Relaxed structures from a DFT study of a Si dangling bond (backed by three O) near the interface of SiO2 on Si(110)

They can include metastable forms and reference structures, such as a clean host or a free molecule. Learned potentials proposed many of the starting structures, and made any amorphous part.

A reaction's end (FH6O73Si152, net moment 1 μB), relaxed in r2SCAN:
232
Lattice="10.8886 0 0 0 11.5491 0 -0.1241 0.8352 31.0585" pbc="T T T"
Si 1.533 4.099 0.533
Si 1.508 0.318 0.615
Si 7.935 2.164 0.631
Si 7.965 6.089 0.641
Si 2.876 6.046 0.689
Si 1.449 7.899 0.677
Si 2.733 9.871 0.707
Si 6.638 0.212 0.833
Si 2.915 2.2 0.767
Si 6.679 4.138 0.848
Si 8.078 9.929 0.811
Si 6.692 8.041 0.861
Si 9.51 2.202 2.435
Si 0.037 4.117 2.431
Si 9.527 6.042 2.449
Si 0.019 0.299 2.493
Si 0.003 7.959 2.553
Si 9.55 9.909 2.623
Si 4.079 6.043 2.705
Si 4 9.887 2.695
Si 5.354 0.252 2.762
Si 4.059 2.209 2.789
Si 5.409 4.121 2.783
Si 5.388 7.997 2.778
Si 1.299 0.283 4.506
Si 8.191 2.196 4.451
Si 1.293 4.127 4.472
Si 8.195 6.042 4.456
Si 1.304 7.965 4.533
Si 6.823 0.271 4.576
Si 2.642 2.207 4.617
Si 6.842 4.121 4.598
Si 2.659 6.044 4.56
Si 6.835 7.971 4.6
Si 2.641 9.899 4.581
Si 8.187 9.9 4.557
Si 9.504 2.195 6.418
Si 10.854 4.125 6.423
Si 9.501 6.05 6.427
Si 5.429 0.276 6.477
Si 10.86 0.275 6.454
Si 4.062 2.203 6.493
Si 5.437 4.122 6.489
Si 4.062 6.042 6.461
Si 5.429 7.969 6.491
Si 10.859 7.968 6.472
Si 4.06 9.898 6.47
Si 9.511 9.897 6.491
Si 1.348 0.272 8.376
Si 6.776 0.272 8.402
Si 2.704 2.2 8.407
Si 8.138 2.197 8.352
Si 1.34 4.122 8.353
Si 6.78 4.122 8.411
Si 2.708 6.044 8.387
Si 8.135 6.05 8.358
Si 1.349 7.969 8.389
Si 6.773 7.971 8.421
Si 2.71 9.895 8.404
Si 8.135 9.895 8.401
Si 4.057 2.196 10.33
Si 9.506 2.193 10.273
Si -0.027 4.125 10.276
Si 5.419 4.121 10.331
Si 4.061 6.047 10.316
Si 9.503 6.051 10.277
Si -0.014 7.97 10.316
Si 4.059 9.894 10.341
Si 9.511 9.891 10.311
Si -0.021 11.817 10.3
Si 5.417 11.819 10.324
Si 5.421 7.972 10.351
Si 2.68 2.194 12.237
Si 8.142 2.191 12.197
Si 1.33 4.128 12.206
Si 6.788 4.122 12.242
Si 2.698 6.049 12.232
Si 8.147 6.051 12.206
Si 8.159 9.892 12.237
Si 1.33 11.811 12.237
Si 6.789 11.807 12.233
Si 1.335 7.972 12.259
Si 6.786 7.98 12.277
Si 2.698 9.895 12.271
Si 4.069 2.178 14.131
Si 9.52 2.187 14.099
Si -0.027 4.119 14.128
Si 4.082 6.063 14.139
Si 9.499 6.055 14.125
Si 5.418 11.816 14.148
Si 5.411 4.108 14.157
Si -0.02 7.971 14.196
Si 5.416 7.989 14.212
Si 4.037 9.898 14.224
Si 9.498 9.885 14.175
Si -0.023 11.81 14.167
Si 8.207 2.192 16.028
Si 1.457 4.1 15.959
Si 8.071 6.047 15.991
Si 2.715 6.059 16.037
Si 2.77 2.159 16.073
Si 6.783 4.088 16.065
Si 8.076 9.898 16.058
Si 1.323 11.842 16.109
Si 6.781 11.847 16.06
Si 1.3 7.961 16.163
Si 6.702 7.982 16.196
Si 2.67 9.893 16.178
Si 9.498 5.933 17.811
Si 9.629 2.32 17.929
Si 0.167 4.184 17.856
Si 4.117 2.175 18.019
Si 5.453 4.103 18.022
Si 4.026 5.976 17.979
Si 10.681 7.953 18.013
Si 9.417 9.953 17.961
Si -0.052 11.813 18.042
Si 5.456 11.791 18.004
Si 5.279 7.932 18.164
Si 3.989 9.97 18.165
O 8.58 2.754 19.131
O 8.584 5.51 19.128
H 3.211 2.179 19.208
O 0.99 4.325 19.295
O 3.089 5.929 19.331
O 6.431 11.704 19.33
O 6.365 4.128 19.407
O 8.536 10.083 19.356
O 0.853 11.597 19.403
O 6.087 7.667 19.597
O 3.128 10.283 19.551
Si 7.953 4.134 19.713
Si 1.893 5.312 20.217
Si 0.279 7.91 20.3
Si 7.436 10.847 20.257
Si 1.762 10.652 20.359
O 1.026 6.548 20.798
O 1.062 9.254 20.763
H 9.841 7.939 20.943
Si 6.102 8.188 21.122
O 6.664 9.705 21.106
O 8.306 4.117 21.265
O 8.098 11.897 21.292
O 2.482 4.476 21.455
O 1.947 11.458 21.737
O 4.617 8.235 21.786
O 6.963 7.203 22.1
O 3.113 2.077 22.403
O 4.945 3.976 22.35
Si 3.354 3.673 22.526
Si 8.731 4.61 22.722
Si 7.712 0.846 22.784
O 6.61 2.019 22.78
O 9.185 6.173 22.788
Si 2.062 0.974 22.944
O 9.974 3.75 23.259
Si 8.093 7.268 23.278
O 0.698 1.721 23.389
Si 6.083 3.42 23.378
Si 4.439 8.347 23.393
O 8.416 8.859 23.446
O 9.035 1.303 23.558
O 7.366 4.389 23.586
O 7.051 11.162 23.555
O 3.192 9.282 23.769
Si 10.213 2.313 23.966
O 4.126 6.869 24
O 5.813 8.939 24.033
O 2.933 4.059 24.052
Si 7.229 9.713 24.186
O 2.579 11.757 24.276
H 0.361 9.107 24.639
O 0.751 9.983 24.648
H 4.89 12.025 24.598
O 5.347 3.296 24.824
O 7.83 6.844 24.842
Si 2.342 10.233 24.77
Si 3.895 3.802 25.341
Si 3.61 6.699 25.53
O 10.144 2.541 25.576
O 2.007 6.974 25.619
O 7.591 9.912 25.753
O 10.296 7.17 25.916
O 9.094 4.891 26.133
O 3.991 5.235 26.101
Si 8.818 6.482 26.078
F 6.698 0.755 26.286
O 3.261 2.678 26.296
O 2.854 10.015 26.299
O 4.371 7.843 26.372
Si 9.483 3.443 26.748
Si 0.817 7.031 26.711
Si 6.778 10.824 26.811
O 5.303 10.267 26.99
Si 4.059 9.267 27.074
O 8.15 2.815 27.421
O 8.14 7.048 27.429
O 1.383 1.295 27.579
O 0.906 5.738 27.647
Si 2.663 2.267 27.726
O 1.033 8.286 27.692
O 10.501 3.577 28.004
O 7.493 10.838 28.246
O 9.873 12.013 28.352
O 2.199 3.615 28.507
O 9.704 9.409 28.504
O 3.757 1.471 28.618
Si 0.82 4.456 28.604
O 3.844 8.887 28.636
O 7.383 4.962 28.72
Si 7.461 3.362 28.777
Si 7.42 6.559 28.785
Si 0.551 12.113 28.752
O 5.938 2.848 28.863
O 5.91 7.15 28.861
Si 0.378 9.167 28.859
O 1.126 10.605 28.925
Si 8.951 10.789 28.895
Si 4.759 7.992 29.637
Si 4.817 2.05 29.692
O 8.313 2.919 30.099
O 0.581 4.879 30.147
O 8.297 6.998 30.09
O 0.678 1.325 30.179
O 0.491 8.496 30.322
O 3.771 6.988 30.44
O 5.543 0.883 30.545
O 8.866 10.873 30.5
O 5.515 8.998 30.648
H 3.549 10.709 30.623
O 4.014 3.021 30.708
H 5.592 5.03 30.778

A reaction's end (FH6O73Si152, net moment 1 μB), relaxed in r2SCAN:
232
Lattice="10.8886 0 0 0 11.5491 0 -0.1241 0.8352 31.0585" pbc="T T T"
Si 1.524 0.312 0.631
Si 1.533 4.081 0.552
Si 7.942 2.157 0.66
Si 2.872 6.027 0.71
Si 7.967 6.088 0.65
Si 1.452 7.888 0.664
Si 2.739 9.86 0.712
Si 6.638 0.209 0.849
Si 2.926 2.193 0.788
Si 8.078 9.927 0.811
Si 6.688 4.132 0.862
Si 6.688 8.037 0.856
Si 0.035 4.109 2.444
Si 0.023 0.289 2.501
Si 9.515 2.192 2.458
Si 9.529 6.037 2.457
Si 0.009 7.952 2.548
Si 9.552 9.899 2.625
Si 4.077 6.04 2.723
Si 4.001 9.88 2.704
Si 5.355 0.244 2.777
Si 4.069 2.206 2.806
Si 5.412 4.121 2.794
Si 5.391 7.993 2.781
Si 1.302 0.276 4.514
Si 8.192 2.19 4.466
Si 1.295 4.123 4.482
Si 8.199 6.039 4.464
Si 1.305 7.96 4.535
Si 6.828 0.264 4.587
Si 2.644 2.202 4.627
Si 6.847 4.118 4.609
Si 2.66 6.04 4.575
Si 6.837 7.966 4.604
Si 2.643 9.892 4.589
Si 8.192 9.893 4.562
Si 9.507 2.191 6.431
Si 10.856 4.122 6.433
Si 9.504 6.047 6.435
Si -0.026 0.271 6.462
Si 5.431 0.271 6.487
Si 4.065 2.199 6.501
Si 5.44 4.119 6.498
Si 4.066 6.039 6.473
Si -0.026 7.965 6.477
Si 5.433 7.965 6.497
Si 4.063 9.893 6.478
Si 9.514 9.893 6.498
Si 1.351 0.269 8.384
Si 6.779 0.269 8.411
Si 2.708 2.197 8.415
Si 8.141 2.194 8.362
Si 1.343 4.12 8.361
Si 6.783 4.119 8.419
Si 2.711 6.042 8.396
Si 8.137 6.048 8.364
Si 1.352 7.966 8.394
Si 6.776 7.969 8.427
Si 2.713 9.893 8.412
Si 8.138 9.893 8.407
Si 4.06 2.195 10.339
Si 9.509 2.192 10.281
Si -0.024 4.124 10.283
Si 5.422 4.12 10.34
Si 4.064 6.046 10.325
Si 9.506 6.05 10.282
Si -0.011 7.969 10.321
Si 4.061 9.893 10.349
Si 9.514 9.891 10.316
Si -0.017 11.817 10.308
Si 5.42 11.818 10.332
Si 5.424 7.972 10.358
Si 2.683 2.195 12.244
Si 8.146 2.191 12.205
Si 1.333 4.129 12.211
Si 2.701 6.05 12.239
Si 8.149 6.052 12.209
Si 8.163 9.893 12.242
Si 1.333 11.812 12.245
Si 6.793 11.807 12.24
Si 6.792 4.122 12.251
Si 1.339 7.973 12.264
Si 6.789 7.981 12.284
Si 2.701 9.896 12.279
Si 4.072 2.179 14.138
Si 9.523 2.189 14.106
Si -0.024 4.121 14.132
Si 4.087 6.065 14.144
Si 9.503 6.058 14.126
Si 5.415 4.109 14.166
Si -0.016 7.973 14.2
Si 5.419 7.992 14.219
Si 4.04 9.901 14.231
Si 9.502 9.888 14.179
Si -0.019 11.813 14.176
Si 5.421 11.818 14.154
Si 8.207 2.195 16.033
Si 1.462 4.103 15.96
Si 2.721 6.062 16.04
Si 8.07 6.052 15.987
Si 2.775 2.162 16.082
Si 6.784 4.093 16.076
Si 8.08 9.903 16.06
Si 1.326 11.846 16.12
Si 6.782 11.85 16.066
Si 1.307 7.965 16.165
Si 6.704 7.987 16.204
Si 2.674 9.897 16.187
Si 9.501 5.941 17.801
Si 9.63 2.324 17.931
Si 0.166 4.189 17.85
Si 4.122 2.182 18.03
Si 5.459 4.111 18.04
Si 4.028 5.983 17.984
Si 10.686 7.958 18.011
Si 9.421 9.956 17.961
Si 5.458 11.796 18.012
Si -0.05 11.818 18.055
Si 5.282 7.938 18.174
Si 3.989 9.976 18.178
O 8.58 2.763 19.129
O 8.578 5.525 19.112
H 3.213 2.183 19.216
O 0.986 4.334 19.289
O 3.079 5.947 19.328
O 6.438 11.71 19.334
O 6.372 4.138 19.425
O 8.529 10.07 19.351
O 0.853 11.606 19.419
O 6.084 7.669 19.61
O 3.126 10.29 19.563
Si 7.964 4.148 19.713
Si 1.885 5.323 20.211
Si 0.271 7.916 20.3
Si 7.441 10.844 20.256
Si 1.76 10.657 20.374
O 1.014 6.552 20.798
O 1.056 9.258 20.767
H 9.831 7.945 20.939
Si 6.101 8.195 21.134
O 6.663 9.712 21.112
O 8.361 4.144 21.254
O 8.119 11.884 21.288
O 2.475 4.484 21.445
O 4.617 8.248 21.799
O 1.943 11.45 21.761
O 6.965 7.219 22.117
O 4.944 3.981 22.317
O 3.121 2.079 22.364
Si 3.355 3.674 22.501
O 6.659 2.055 22.73
Si 8.742 4.634 22.724
Si 7.733 0.855 22.772
O 9.196 6.197 22.81
Si 2.094 0.979 22.954
Si 6.092 3.437 23.341
O 9.957 3.747 23.285
Si 8.092 7.286 23.298
O 0.737 1.729 23.425
Si 4.432 8.355 23.405
O 9.083 1.269 23.532
O 7.341 4.451 23.539
O 8.397 8.883 23.47
O 7.024 11.2 23.555
O 3.174 9.273 23.786
Si 10.231 2.305 23.974
O 2.927 4.047 24.029
O 4.128 6.87 23.999
O 5.794 8.97 24.055
Si 7.21 9.752 24.194
O 2.686 11.78 24.269
H 0.367 9.226 24.66
O 0.785 10.088 24.693
O 5.338 3.285 24.777
Si 2.388 10.274 24.79
O 7.823 6.851 24.857
H 7.583 2.498 25.217
Si 3.893 3.787 25.314
Si 3.598 6.679 25.522
O 10.166 2.527 25.588
O 1.995 6.95 25.613
O 7.575 9.975 25.758
O 10.287 7.145 25.921
O 9.069 4.871 26.142
O 3.988 5.214 26.081
Si 8.808 6.468 26.088
F 6.458 0.729 26.299
O 3.277 2.664 26.28
O 2.911 10.037 26.314
O 4.35 7.809 26.384
Si 0.812 7.032 26.711
Si 9.491 3.43 26.754
Si 6.74 10.83 26.844
Si 4.049 9.216 27.117
O 5.345 10.143 27.129
O 8.136 7.042 27.44
O 8.183 2.781 27.465
O 1.411 1.3 27.582
Si 2.686 2.277 27.719
O 0.912 5.772 27.689
O 1.018 8.319 27.654
O 10.523 3.589 27.996
O 7.522 10.941 28.235
O 9.907 12.044 28.368
O 2.222 3.632 28.486
O 9.703 9.442 28.505
O 3.781 1.486 28.615
Si 0.838 4.462 28.609
O 7.422 4.949 28.735
O 3.785 8.803 28.664
Si 7.489 3.35 28.811
Si 7.425 6.547 28.798
Si 0.38 9.181 28.846
Si 0.585 12.124 28.761
O 5.962 2.852 28.894
O 5.904 7.113 28.874
O 1.143 10.609 28.928
Si 8.969 10.832 28.898
Si 4.827 2.055 29.706
Si 4.749 7.946 29.655
O 8.337 2.91 30.134
O 8.298 7.001 30.099
O 0.719 1.335 30.186
O 0.594 4.854 30.159
O 0.503 8.49 30.3
O 3.792 6.933 30.481
O 8.868 10.895 30.503
O 5.541 0.883 30.562
O 5.508 8.977 30.643
H 3.559 10.706 30.63
O 4.014 3.022 30.717
H 5.608 5.011 30.786

A reaction's end (FH6O73Si152, net moment 1 μB), relaxed in r2SCAN:
232
Lattice="10.8886 0 0 0 11.5491 0 -0.1241 0.8352 31.0585" pbc="T T T"
Si 1.528 4.076 0.545
Si 1.52 0.297 0.615
Si 7.943 2.142 0.621
Si 7.967 6.069 0.643
Si 2.884 6.013 0.705
Si 1.474 7.877 0.668
Si 2.749 9.854 0.705
Si 6.649 0.188 0.813
Si 2.92 2.183 0.77
Si 6.688 4.114 0.847
Si 8.096 9.903 0.806
Si 6.693 8.022 0.851
Si 9.514 2.181 2.431
Si 0.036 4.098 2.437
Si 9.531 6.027 2.448
Si 0.023 0.278 2.489
Si 0.01 7.944 2.538
Si 9.55 9.89 2.631
Si 4.09 6.022 2.714
Si 4.01 9.871 2.695
Si 5.37 0.231 2.751
Si 4.072 2.188 2.786
Si 5.418 4.101 2.783
Si 5.397 7.98 2.776
Si 8.198 2.179 4.449
Si 1.304 0.267 4.502
Si 1.3 4.111 4.472
Si 8.201 6.029 4.456
Si 1.309 7.95 4.523
Si 6.83 0.256 4.573
Si 2.65 2.19 4.612
Si 6.852 4.105 4.597
Si 2.664 6.029 4.562
Si 6.84 7.956 4.6
Si 2.648 9.884 4.577
Si 8.192 9.885 4.564
Si 9.51 2.183 6.417
Si 10.86 4.113 6.422
Si 9.508 6.038 6.426
Si -0.023 0.262 6.452
Si 5.433 0.264 6.473
Si 4.067 2.191 6.49
Si 5.442 4.11 6.486
Si 4.067 6.03 6.463
Si -0.022 7.956 6.466
Si 5.433 7.957 6.49
Si 4.064 9.886 6.468
Si 9.518 9.885 6.494
Si 8.142 2.188 8.349
Si 1.353 0.264 8.375
Si 6.78 0.264 8.398
Si 2.709 2.192 8.404
Si 1.344 4.114 8.352
Si 6.784 4.114 8.408
Si 2.712 6.035 8.387
Si 8.139 6.042 8.356
Si 1.354 7.96 8.385
Si 6.777 7.963 8.42
Si 2.714 9.887 8.402
Si 8.139 9.887 8.401
Si 4.06 2.192 10.328
Si 9.508 2.188 10.272
Si -0.024 4.12 10.274
Si 5.423 4.117 10.328
Si 4.064 6.042 10.315
Si 9.506 6.046 10.276
Si -0.011 7.965 10.312
Si 4.062 9.889 10.339
Si 9.514 9.886 10.309
Si -0.018 11.813 10.298
Si 5.42 11.815 10.32
Si 5.424 7.967 10.35
Si 2.681 2.193 12.233
Si 8.145 2.189 12.197
Si 1.331 4.127 12.204
Si 6.791 4.121 12.239
Si 2.7 6.048 12.23
Si 8.149 6.05 12.204
Si 8.161 9.89 12.234
Si 1.331 11.81 12.235
Si 6.791 11.806 12.229
Si 1.337 7.971 12.255
Si 6.788 7.979 12.278
Si 2.7 9.894 12.268
Si 4.07 2.18 14.126
Si 9.52 2.19 14.102
Si -0.027 4.122 14.125
Si 4.084 6.066 14.136
Si 9.5 6.058 14.125
Si 5.418 11.818 14.141
Si 5.412 4.11 14.152
Si -0.019 7.973 14.191
Si 5.417 7.992 14.213
Si 4.037 9.901 14.221
Si 9.499 9.887 14.17
Si -0.023 11.813 14.165
Si 8.203 2.199 16.031
Si 1.458 4.106 15.954
Si 2.717 6.065 16.032
Si 8.068 6.054 15.99
Si 2.769 2.165 16.068
Si 6.781 4.095 16.061
Si 8.075 9.903 16.05
Si 1.323 11.849 16.107
Si 6.78 11.852 16.052
Si 1.303 7.967 16.158
Si 6.7 7.989 16.202
Si 2.67 9.899 16.176
Si 0.161 4.193 17.846
Si 9.496 5.944 17.808
Si 9.624 2.331 17.932
Si 9.42 9.961 17.947
Si 4.116 2.183 18.014
Si 5.451 4.113 18.017
Si 4.025 5.987 17.976
Si 10.683 7.963 18.006
Si -0.054 11.825 18.039
Si 5.454 11.8 17.994
Si 5.276 7.944 18.174
Si 3.986 9.981 18.164
O 8.595 2.774 19.15
O 8.589 5.526 19.133
H 3.211 2.186 19.203
O 0.981 4.338 19.286
O 3.081 5.942 19.325
O 8.534 10.083 19.339
O 6.438 11.72 19.315
O 6.367 4.138 19.399
O 0.848 11.611 19.402
O 3.124 10.301 19.548
O 6.063 7.682 19.619
Si 7.953 4.152 19.717
Si 1.88 5.33 20.204
Si 7.444 10.86 20.238
Si 0.272 7.929 20.296
Si 1.759 10.668 20.358
O 1.015 6.563 20.79
O 1.059 9.27 20.76
H 9.833 7.958 20.938
Si 6.084 8.226 21.138
O 6.671 9.732 21.1
O 8.274 4.149 21.278
O 8.121 11.917 21.258
O 2.466 4.49 21.443
O 1.945 11.478 21.734
O 4.601 8.309 21.8
O 6.929 7.242 22.132
O 4.931 4.013 22.343
O 3.118 2.095 22.399
Si 3.338 3.692 22.509
Si 7.722 0.863 22.745
O 6.599 2.027 22.726
Si 8.71 4.643 22.733
O 9.147 6.206 22.8
Si 2.06 0.993 22.941
Si 6.076 3.421 23.33
O 9.966 3.796 23.262
Si 8.062 7.306 23.308
O 0.697 1.76 23.363
Si 4.426 8.404 23.411
O 9.027 1.356 23.526
O 8.389 8.889 23.494
O 7.07 11.193 23.528
O 7.344 4.386 23.603
O 3.163 9.311 23.798
Si 10.214 2.349 23.948
O 2.921 4.086 24.037
O 4.129 6.908 23.987
O 5.79 9.002 24.063
Si 7.211 9.772 24.227
O 2.575 11.798 24.277
O 0.76 10.047 24.734
O 5.304 3.188 24.777
H 0.355 9.179 24.767
Si 2.358 10.287 24.814
O 7.808 6.848 24.863
H 5.263 1.519 25.164
Si 3.875 3.812 25.32
F 5.124 12.142 25.276
Si 3.621 6.706 25.515
O 10.146 2.553 25.562
O 2.008 6.901 25.613
O 7.573 9.998 25.783
O 10.295 7.158 25.911
O 9.075 4.887 26.133
O 4.066 5.239 26.052
Si 8.812 6.483 26.086
O 3.246 2.706 26.291
O 2.911 10.069 26.328
O 4.348 7.846 26.376
Si 9.472 3.439 26.74
Si 0.82 7.013 26.702
Si 6.77 10.903 26.898
Si 4.067 9.259 27.12
O 5.362 10.176 27.155
O 8.134 2.788 27.395
O 8.147 7.048 27.441
O 1.378 1.297 27.567
O 1.069 8.294 27.641
Si 2.65 2.274 27.722
O 0.872 5.748 27.678
O 10.479 3.573 28.005
O 7.514 10.771 28.344
O 9.889 11.985 28.368
O 2.181 3.62 28.498
O 9.752 9.38 28.512
O 3.754 1.48 28.602
Si 0.797 4.45 28.615
O 7.399 4.944 28.702
O 3.789 8.814 28.661
Si 0.569 12.098 28.748
O 5.935 2.841 28.848
Si 7.462 3.345 28.765
Si 7.42 6.544 28.787
Si 0.432 9.152 28.838
O 5.904 7.115 28.866
O 1.165 10.597 28.913
Si 8.991 10.747 28.929
Si 4.748 7.949 29.646
Si 4.814 2.045 29.683
O 8.313 2.897 30.084
O 8.298 6.975 30.093
O 0.707 1.314 30.172
O 0.565 4.851 30.164
O 0.566 8.459 30.289
O 5.54 0.877 30.533
O 3.789 6.928 30.464
O 8.956 10.828 30.542
H 3.567 10.699 30.623
O 4.01 3.014 30.699
O 5.502 8.966 30.651
H 5.606 5.005 30.773

A reaction's end (FH6O73Si152, net moment 1 μB), relaxed in r2SCAN:
232
Lattice="10.8886 0 0 0 11.5491 0 -0.1241 0.8352 31.0585" pbc="T T T"
Si 1.526 4.097 0.536
Si 1.513 0.322 0.624
Si 7.931 2.163 0.63
Si 7.96 6.09 0.637
Si 2.866 6.046 0.684
Si 1.439 7.901 0.666
Si 2.729 9.87 0.706
Si 6.629 0.215 0.837
Si 2.916 2.205 0.773
Si 6.676 4.138 0.846
Si 8.063 9.929 0.811
Si 6.681 8.039 0.856
Si 9.505 2.201 2.435
Si 0.031 4.117 2.432
Si 9.521 6.043 2.447
Si 0.015 0.299 2.494
Si -0.002 7.96 2.547
Si 9.544 9.909 2.618
Si 4.069 6.044 2.702
Si 3.995 9.887 2.695
Si 5.347 0.253 2.765
Si 4.058 2.213 2.794
Si 5.405 4.126 2.782
Si 5.381 7.996 2.776
Si 8.186 2.197 4.45
Si 1.295 0.283 4.507
Si 1.287 4.128 4.473
Si 8.192 6.044 4.455
Si 1.299 7.965 4.53
Si 6.82 0.271 4.576
Si 2.637 2.208 4.618
Si 6.839 4.124 4.597
Si 2.653 6.045 4.56
Si 6.83 7.971 4.597
Si 2.637 9.899 4.58
Si 8.183 9.9 4.554
Si 9.499 2.196 6.418
Si 10.85 4.126 6.424
Si 9.498 6.051 6.427
Si 5.425 0.276 6.478
Si 10.856 0.275 6.454
Si 4.058 2.203 6.493
Si 5.434 4.123 6.488
Si 4.059 6.043 6.46
Si 5.426 7.97 6.489
Si 10.856 7.969 6.47
Si 4.056 9.898 6.469
Si 9.507 9.897 6.489
Si 1.345 0.272 8.376
Si 6.773 0.273 8.402
Si 2.702 2.2 8.407
Si 8.135 2.197 8.352
Si 1.337 4.123 8.353
Si 6.777 4.123 8.41
Si 2.705 6.045 8.386
Si 8.132 6.051 8.358
Si 1.346 7.969 8.387
Si 6.77 7.972 8.419
Si 2.707 9.896 8.403
Si 8.132 9.896 8.4
Si 4.055 2.197 10.33
Si 9.503 2.194 10.273
Si -0.029 4.125 10.277
Si 5.417 4.122 10.331
Si 4.059 6.047 10.315
Si 9.501 6.052 10.277
Si -0.016 7.97 10.316
Si 5.419 7.973 10.349
Si 4.056 9.894 10.341
Si 9.509 9.892 10.31
Si -0.023 11.818 10.3
Si 5.415 11.82 10.325
Si 2.679 2.194 12.237
Si 8.141 2.191 12.198
Si 1.329 4.128 12.207
Si 6.787 4.122 12.242
Si 2.697 6.049 12.23
Si 8.146 6.051 12.206
Si 8.158 9.892 12.236
Si 1.329 11.812 12.237
Si 6.788 11.807 12.234
Si 1.334 7.973 12.258
Si 6.785 7.98 12.275
Si 2.697 9.896 12.271
Si 4.069 2.178 14.131
Si 9.519 2.187 14.1
Si -0.027 4.118 14.129
Si 4.082 6.063 14.136
Si 9.5 6.055 14.126
Si 5.418 11.816 14.15
Si 5.411 4.108 14.157
Si -0.021 7.971 14.195
Si 5.416 7.989 14.209
Si 4.037 9.899 14.224
Si 9.498 9.886 14.173
Si -0.023 11.81 14.168
Si 8.208 2.193 16.031
Si 1.457 4.099 15.961
Si 8.073 6.045 15.992
Si 2.715 6.059 16.033
Si 2.77 2.158 16.074
Si 6.782 4.088 16.065
Si 8.079 9.9 16.058
Si 1.323 11.841 16.11
Si 6.782 11.848 16.062
Si 1.3 7.961 16.162
Si 6.706 7.982 16.191
Si 2.671 9.891 16.179
Si 9.5 5.932 17.815
Si 9.631 2.321 17.933
Si 0.171 4.185 17.862
Si 4.117 2.174 18.021
Si 5.452 4.103 18.023
Si 4.027 5.979 17.972
Si 10.681 7.954 18.014
Si 9.417 9.953 17.962
Si -0.05 11.813 18.046
Si 5.456 11.789 18.007
Si 5.287 7.93 18.156
Si 3.991 9.966 18.165
O 8.581 2.753 19.135
O 8.586 5.509 19.132
H 3.211 2.179 19.209
O 0.997 4.328 19.3
O 3.084 5.947 19.32
O 6.429 11.699 19.334
O 6.365 4.129 19.406
O 8.534 10.079 19.355
O 0.859 11.599 19.405
O 6.106 7.656 19.581
O 3.129 10.274 19.551
Si 7.953 4.133 19.716
Si 1.899 5.323 20.215
Si 0.278 7.913 20.301
Si 7.433 10.838 20.259
Si 1.766 10.652 20.361
O 1.026 6.553 20.799
O 1.058 9.258 20.766
H 9.839 7.939 20.944
Si 6.118 8.166 21.11
O 6.66 9.691 21.103
O 8.3 4.116 21.269
O 8.093 11.881 21.3
O 2.506 4.5 21.453
O 1.961 11.457 21.738
O 4.632 8.188 21.773
O 6.994 7.188 22.081
O 3.11 2.092 22.375
O 4.963 3.976 22.357
Si 3.368 3.682 22.52
Si 8.746 4.59 22.727
Si 7.709 0.828 22.793
O 6.61 2.003 22.791
O 9.203 6.152 22.801
Si 2.094 0.972 22.945
O 9.992 3.717 23.238
Si 8.11 7.256 23.272
O 0.721 1.681 23.429
Si 6.094 3.409 23.387
Si 4.452 8.314 23.379
O 8.429 8.85 23.44
O 9.042 1.282 23.555
O 7.387 4.364 23.601
O 7.037 11.147 23.563
O 3.22 9.267 23.75
Si 10.225 2.288 23.967
O 2.94 4.053 24.048
O 4.122 6.845 23.997
O 5.827 8.903 24.016
Si 7.232 9.693 24.179
O 2.69 11.761 24.25
H 0.391 9.163 24.592
O 0.8 10.031 24.576
Si 2.393 10.245 24.741
O 5.349 3.284 24.828
O 7.829 6.839 24.834
Si 3.898 3.794 25.34
Si 3.607 6.687 25.53
O 10.14 2.542 25.573
O 2.005 6.968 25.625
O 7.573 9.884 25.752
H 9.899 11.272 25.827
O 10.29 7.167 25.911
O 9.087 4.888 26.13
O 3.989 5.225 26.104
Si 8.814 6.479 26.074
F 6.639 0.732 26.209
O 3.259 2.672 26.293
O 2.863 10.005 26.28
O 4.374 7.833 26.364
Si 9.477 3.441 26.745
Si 0.81 7.038 26.711
Si 6.765 10.826 26.788
O 5.301 10.253 27.001
Si 4.057 9.254 27.069
O 8.146 2.808 27.418
O 8.135 7.046 27.425
O 1.377 1.306 27.581
Si 2.658 2.275 27.726
O 0.892 5.758 27.666
O 1.016 8.308 27.677
O 10.496 3.583 28
O 7.493 10.895 28.215
O 9.869 12.049 28.383
O 2.195 3.628 28.497
O 9.691 9.437 28.491
O 3.748 1.478 28.622
Si 0.813 4.462 28.604
O 3.831 8.871 28.629
O 7.384 4.958 28.716
Si 7.458 3.358 28.775
Si 7.416 6.556 28.781
Si 0.364 9.184 28.848
Si 0.552 12.13 28.761
O 5.934 2.847 28.861
O 5.904 7.143 28.857
O 1.118 10.617 28.923
Si 8.939 10.817 28.887
Si 4.752 7.983 29.633
Si 4.811 2.054 29.694
O 8.308 2.915 30.098
O 8.291 6.998 30.086
O 0.693 1.34 30.186
O 0.572 4.87 30.152
O 0.478 8.507 30.31
O 3.767 6.98 30.439
O 5.533 0.887 30.548
O 8.836 10.875 30.491
O 5.507 8.994 30.641
H 3.546 10.71 30.621
O 4.011 3.028 30.709
H 5.591 5.03 30.775
